Relaxed structures from a DFT study of the aqueous equilibrium [SbCl5(H2O)] + Cl⁻ ⇌ [SbCl6]⁻ + H2O

They can include metastable forms and fragments. Learned potentials proposed many of the starting structures.

A dissolved species (5 Cl, 2 H, 1 O and 1 Sb atoms, singlet), relaxed in B3LYP-D4 in a continuum of water:
9
pbc="F F F"
Sb 0.327 0.536 0.258
Cl 1.484 2.302 1.353
Cl -1.43 0.423 1.889
Cl 1.896 0.357 -1.541
Cl -1.033 1.979 -1.08
Cl 1.488 -1.209 1.424
O -0.752 -1.113 -0.849
H -0.304 -1.982 -0.872
H -1.676 -1.293 -0.583

A dissolved species (5 Cl, 2 H, 1 O and 1 Sb atoms, singlet), relaxed in B3LYP-D4 in a continuum of water:
9
pbc="F F F"
Sb 0.512 0.157 0.416
Cl -0.326 2.387 0.668
Cl 2.39 0.525 1.829
Cl 1.095 -2.126 -0.033
Cl 1.613 0.82 -1.606
Cl -0.953 -0.572 2.164
O -1.284 -0.128 -0.915
H -1.109 -0.258 -1.868
H -1.938 -0.806 -0.655

A dissolved species (6 Cl and 1 Sb atoms, charge -1, singlet), relaxed in B3LYP-D4 in a continuum of water:
7
pbc="F F F"
Sb 0 0 0
Cl 0.478 2.356 0.351
Cl 2.308 -0.547 0.528
Cl -0.592 -0.229 2.345
Cl 0.592 0.229 -2.345
Cl -0.478 -2.356 -0.352
Cl -2.307 0.547 -0.528

A dissolved species with 12 outer waters (6 Cl, 24 H, 12 O and 1 Sb atoms, charge -1, singlet), relaxed in B3LYP-D4 in a continuum of water:
43
pbc="F F F"
Sb -2.588 -0.131 -0.893
Cl -4.518 1.294 -0.596
Cl -1.338 1.24 0.677
Cl -3.334 -1.538 0.944
Cl -1.826 1.281 -2.727
Cl -0.66 -1.554 -1.208
Cl -3.844 -1.504 -2.46
O 1.99 -0.675 1.179
H 1.428 -1.451 1.446
H 1.476 -0.216 0.496
O 4.069 -1.706 -0.308
H 3.378 -1.333 0.293
H 4.879 -1.218 -0.093
O -0.963 -0.729 3.519
H -0.143 -0.181 3.63
H -1.401 -0.34 2.744
O 1.413 0.614 3.582
H 1.338 1.573 3.462
H 1.709 0.266 2.708
O 4.553 0.357 -4.497
H 4.025 -0.141 -3.819
H 5.447 0.412 -4.127
O -3.002 -0.255 5.311
H -2.202 -0.419 4.755
H -2.744 0.453 5.92
O 0.437 -2.698 2.133
H -0.14 -3.09 1.459
H -0.153 -2.11 2.661
O -4.711 0.691 3.309
H -4.124 0.369 4.033
H -4.435 0.179 2.533
O 2.914 -0.851 -2.686
H 3.365 -1.167 -1.867
H 2.38 -0.08 -2.395
O -5.394 0.906 -4.418
H -4.971 0.231 -3.864
H -5.126 1.744 -4.011
O 3.078 2.72 -4.018
H 2.492 2.376 -3.314
H 3.647 1.95 -4.24
O 1.491 1.481 -2.001
H 0.533 1.43 -2.158
H 1.579 1.818 -1.095
